Relaxed structures from a DFT study of the aqueous equilibrium [In(H2O)6]³⁺ + CO3²⁻ ⇌ [In(HCO3)(OH)(H2O)4]⁺ + H2O; ligand, in any protonation state: carbonate

They can include metastable forms and fragments. Learned potentials proposed many of the starting structures.

A dissolved species (1 C, 10 H, 1 In and 8 O atoms, charge +1, singlet), relaxed in B3LYP-D4 in a continuum of water:
20
pbc="F F F"
In -0.256 -0.452 0.601
O -0.176 1.129 -0.866
C 0.708 1.325 -1.772
O 0.498 2.384 -2.575
O 1.728 0.647 -1.984
O -0.598 -1.839 2.071
O 1.663 -1.266 -0.221
O 0.962 0.965 1.893
O -1.507 -1.527 -0.957
O -2.136 0.618 1.243
H -0.325 2.835 -2.319
H 0.158 -2.443 2.124
H 1.851 -0.634 -0.982
H 1.573 -2.154 -0.607
H 1.541 1.565 1.391
H 1.538 0.522 2.54
H -1.219 -1.378 -1.874
H -1.537 -2.492 -0.84
H -2.21 1.535 0.927
H -2.254 0.66 2.207

A dissolved species (1 C, 10 H, 1 In and 8 O atoms, charge +1, singlet), relaxed in B3LYP-D4 in a continuum of water:
20
pbc="F F F"
In -0.016 -0.001 -0.142
O -0.406 -1.05 -2.045
C 0.148 -0.109 -2.78
O 0.612 0.897 -2.071
O 0.225 -0.167 -4.025
O -0.356 0.238 2.103
O -0.809 -2.057 0.519
O 0.928 1.998 0.479
O 2.017 -0.835 0.256
O -2.096 0.811 -0.158
H 2.016 -1.741 0.611
H -1.008 -0.365 2.498
H 0.439 2.519 1.137
H -2.441 0.962 -1.055
H -0.688 -2.725 -0.178
H 2.556 -0.306 0.87
H -2.208 1.654 0.316
H 1.049 2.581 -0.29
H -0.417 -2.436 1.323
H 0.454 0.135 2.632

A dissolved species (1 C, 12 H, 1 In and 9 O atoms, charge +1, singlet), relaxed in B3LYP-D4 in a continuum of water:
23
pbc="F F F"
In 0.536 0.166 -0.171
O -1.497 -0.009 0.462
C -2.345 -0.926 0.17
O -3.581 -0.75 0.672
O -2.148 -1.943 -0.512
O 2.493 0.409 -0.73
O 0.822 1.274 1.884
O -0.267 0.473 -2.353
O -0.069 2.444 -0.494
O 1.002 -1.417 1.575
O 0.386 -1.891 -1.226
H -3.616 0.077 1.184
H 2.975 0.852 -0.016
H 1.267 0.69 2.521
H 1.367 2.077 1.832
H -0.188 1.392 -2.658
H 0.177 -0.073 -3.022
H 0.708 3.022 -0.571
H -0.592 2.816 0.236
H 1.865 -1.846 1.454
H 0.358 -2.145 1.589
H 0.915 -2.575 -0.787
H -0.57 -2.116 -1.039

A dissolved species (1 C, 8 H, 1 In and 7 O atoms, charge +1, singlet), relaxed in B3LYP-D4 in a continuum of water:
17
pbc="F F F"
In -0.102 0.1 -0.084
O -1.336 2.223 -3.027
C -0.937 1.536 -2.073
O -1.745 0.848 -1.283
O 0.34 1.417 -1.746
O -1.18 -1.064 1.442
O 0.09 -1.784 -1.268
O 1.92 -0.315 0.693
O -0.198 1.754 1.413
H -0.637 -1.73 1.902
H -1.964 -1.54 1.112
H 0.49 -2.536 -0.797
H 0.597 -1.684 -2.093
H 2.09 0.001 1.599
H 2.193 -1.25 0.673
H 0.008 1.506 2.331
H 0.368 2.518 1.205

A dissolved species with 12 outer waters (1 C, 34 H, 1 In and 20 O atoms, charge +1, singlet), relaxed in B3LYP-D4 in a continuum of water:
56
pbc="F F F"
In -0.678 -0.815 -0.096
O -0.417 0.534 -1.771
C 0.61 0.719 -2.509
O 0.573 1.758 -3.337
O 1.644 0.005 -2.513
O -1.108 -2.086 1.533
O 1.242 -1.809 -0.654
O 0.34 0.649 1.187
O -1.757 -2.17 -1.518
O -2.572 0.367 0.168
H -0.29 2.273 -3.225
H -0.34 -2.121 2.125
H 1.557 -1.249 -1.422
H 1.105 -2.752 -0.975
H 1.01 1.249 0.751
H 0.818 0.246 1.961
H -2.663 -1.809 -1.718
H -1.878 -3.045 -1.078
H -2.427 1.351 0.063
H -2.91 0.186 1.087
O 3.808 1.491 -1.711
H 4.033 2.171 -2.364
H 3.114 0.941 -2.141
O -1.52 -4.305 0.152
H -1.391 -3.577 0.829
H -2.135 -4.95 0.529
O -2.166 2.953 -0.339
H -2.877 3.535 -0.028
H -1.318 3.372 -0.024
O -1.675 3.092 -3.054
H -1.911 3.077 -2.093
H -1.58 4.03 -3.28
O 1.865 -0.368 3.136
H 1.526 -0.725 3.97
H 2.281 -1.128 2.645
O 0.157 4.148 0.303
H 0.168 4.584 1.168
H 0.934 3.537 0.311
O 2.207 2.345 0.35
H 2.808 2.094 -0.395
H 2.739 2.266 1.18
O 2.876 -2.279 1.546
H 2.373 -2.082 0.722
H 3.807 -2.134 1.318
O 0.782 -4.329 -1.323
H -0.019 -4.497 -0.771
H 1.467 -4.92 -0.973
O 3.477 1.859 2.734
H 2.927 1.089 3.01
H 3.343 2.527 3.424
O -3.068 -0.603 2.615
H -3.883 -1.117 2.715
H -2.368 -1.258 2.335
O -4.044 -0.817 -1.872
H -4.865 -1.232 -1.567
H -3.73 -0.273 -1.116

A dissolved species with 12 outer waters (1 C, 36 H, 1 In and 21 O atoms, charge +1, singlet), relaxed in B3LYP-D4 in a continuum of water:
59
pbc="F F F"
In 0.064 0.213 -0.153
O -2.085 0.279 -0.278
C -2.981 -0.574 -0.589
O -4.238 -0.133 -0.592
O -2.779 -1.776 -0.884
O 2.119 0.592 -0.241
O -0.506 0.609 2.057
O 0.096 1.167 -2.265
O -0.317 2.573 0.059
O 0.803 -1.676 1.17
O -0.208 -1.633 -1.521
H -4.255 0.854 -0.405
H 2.56 0.156 0.513
H -0.779 -0.215 2.523
H 0.262 1.001 2.548
H -0.725 1.645 -2.491
H 0.304 0.542 -3.003
H 0.545 2.997 0.28
H -0.942 2.786 0.797
H 1.042 -2.474 0.643
H 0.12 -1.945 1.832
H 0.343 -2.416 -1.264
H -1.159 -1.881 -1.356
O -1.228 -1.892 2.941
H -1.131 -2.284 3.821
H -1.908 -2.434 2.459
O 3.076 -0.567 2.336
H 2.692 0.239 2.74
H 2.288 -1.082 2.059
O 3.828 -3.011 -1.739
H 4.021 -3.495 -2.557
H 3.676 -2.072 -2.022
O 1.694 1.784 3.101
H 1.966 2.394 2.373
H 1.681 2.313 3.912
O 0.956 -0.804 -3.943
H 1.842 -0.693 -3.524
H 0.472 -1.347 -3.289
O -4.12 2.494 -0.192
H -4.919 3.033 -0.297
H -3.495 2.78 -0.905
O 3.234 -0.439 -2.404
H 3.958 0.139 -2.687
H 2.835 -0.01 -1.585
O 1.444 -3.579 -0.647
H 1.234 -4.524 -0.672
H 2.342 -3.464 -1.065
O 2.261 3.049 0.733
H 2.978 3.621 0.424
H 2.362 2.164 0.272
O -2.098 3.02 -1.979
H -1.407 3.083 -1.278
H -2.061 3.861 -2.459
O -2.283 2.811 1.95
H -1.947 1.919 2.165
H -3.008 2.672 1.302
O -2.971 -3.313 1.436
H -2.919 -2.856 0.567
H -2.625 -4.204 1.272
